Relaxed crystal structures

Mg4ReN5 (I-4), relaxed in r2SCAN:
{"group": "I-4", "cell": {"a": 7.469, "c": 4.671}, "sites": [["Re", "2a", 0, 0, 0], ["Mg", "8g", 0.1943, 0.4021, -0.0107], ["N", "8g", 0.0865, 0.1793, 0.2234], ["N", "2d", 0, 0.5, 0.75]]}

Be4ReN5 (I-4), relaxed in r2SCAN:
{"group": "I-4", "cell": {"a": 6.499, "c": 4.115}, "sites": [["Re", "2a", 0, 0, 0], ["Be", "8g", 0.1824, 0.4097, -0.0153], ["N", "8g", 0.1019, 0.2032, 0.2526], ["N", "2d", 0, 0.5, 0.75]]}

Be4ReN5 (P21), relaxed in r2SCAN:
{"group": "P2_1", "cell": {"a": 5.063, "b": 4.716, "c": 7.777, "beta": 108.09}, "sites": [["Re", "2a", 0.93, 0, 0.2], ["Be", "2a", 0.5569, 0.0477, 0.4402], ["Be", "2a", 0.1622, 1.0037, 0.5974], ["Be", "2a", 0.6999, 0.9971, 0.7855], ["Be", "2a", 0.3372, 0.003, 0.0002], ["N", "2a", 0.9325, 0.3824, 0.1994], ["N", "2a", 0.5319, 0.3901, 0.3984], ["N", "2a", 0.1279, 0.3805, 0.594], ["N", "2a", 0.7451, 0.3727, 0.8137], ["N", "2a", 0.3441, 0.3742, 0.0022]]}

Be4ReN5 (Cc), relaxed in r2SCAN:
{"group": "Cc", "cell": {"a": 9.707, "b": 5.071, "c": 7.458, "beta": 110.56}, "sites": [["Re", "4a", 0, 0.8333, 0], ["Be", "4a", 0.8963, 0.33, 0.7864], ["Be", "4a", 0.8049, 0.8468, 0.5976], ["Be", "4a", 0.7109, 0.3179, 0.4108], ["Be", "4a", 0.623, 0.8379, 0.1927], ["N", "4a", 0.1555, 0.8333, 0.9212], ["N", "4a", 0.0637, 0.3397, 0.7277], ["N", "4a", 0.961, 0.8199, 0.5221], ["N", "4a", 0.8546, 0.3397, 0.3135], ["N", "4a", 0.7667, 0.8363, 0.1192]]}

Be2ReN3 (P63/mmc), relaxed in r2SCAN:
{"group": "P6_3/mmc", "cell": {"a": 2.789, "c": 14.7}, "sites": [["Re", "2d", "2/3", "1/3", 0.25], ["Be", "4f", "1/3", "2/3", 0.0507], ["N", "4f", "1/3", "2/3", 0.1656], ["N", "2a", 0, 0, 0]]}

Mg4ReN5 (I4), relaxed in PBEsol:
{"group": "I4", "cell": {"a": 6.74, "c": 4.482}, "sites": [["Re", "2a", 0, 0, 0.07], ["Mg", "8c", 0.1944, 0.4009, 0.0144], ["N", "8c", 0.275, 0.0905, 1.0009], ["N", "2a", 0, 0, 0.4748]]}

Mg4ReN5 (I4), relaxed in r2SCAN:
{"group": "I4", "cell": {"a": 6.733, "c": 4.514}, "sites": [["Re", "2a", 0, 0, 0.07], ["Mg", "8c", 0.1944, 0.4005, 0.0142], ["N", "8c", 0.2751, 0.0902, -0.0009], ["N", "2a", 0, 0, 0.4698]]}

Mg4ReN5 (P-1), relaxed in PBEsol:
{"group": "P-1", "cell": {"a": 5.904, "b": 5.994, "c": 8.725, "alpha": 105.9, "beta": 91.07, "gamma": 118.44}, "sites": [["Mg", "2i", 0.0625, 0.4716, 0.1374], ["Mg", "2i", 0.1995, 0.0496, 0.2482], ["Mg", "2i", 0.2298, 0.7759, 0.5536], ["Mg", "2i", 0.402, 0.1439, 0.9693], ["Re", "2i", 0.3306, 0.3281, 0.667], ["N", "2i", 0.0879, 0.4298, 0.6411], ["N", "2i", 0.1845, 0.0472, 0.7455], ["N", "2i", 0.2338, 0.8055, 0.053], ["N", "2i", 0.3785, 0.4096, 0.1872], ["N", "2i", 0.409, 0.1879, 0.4798]]}
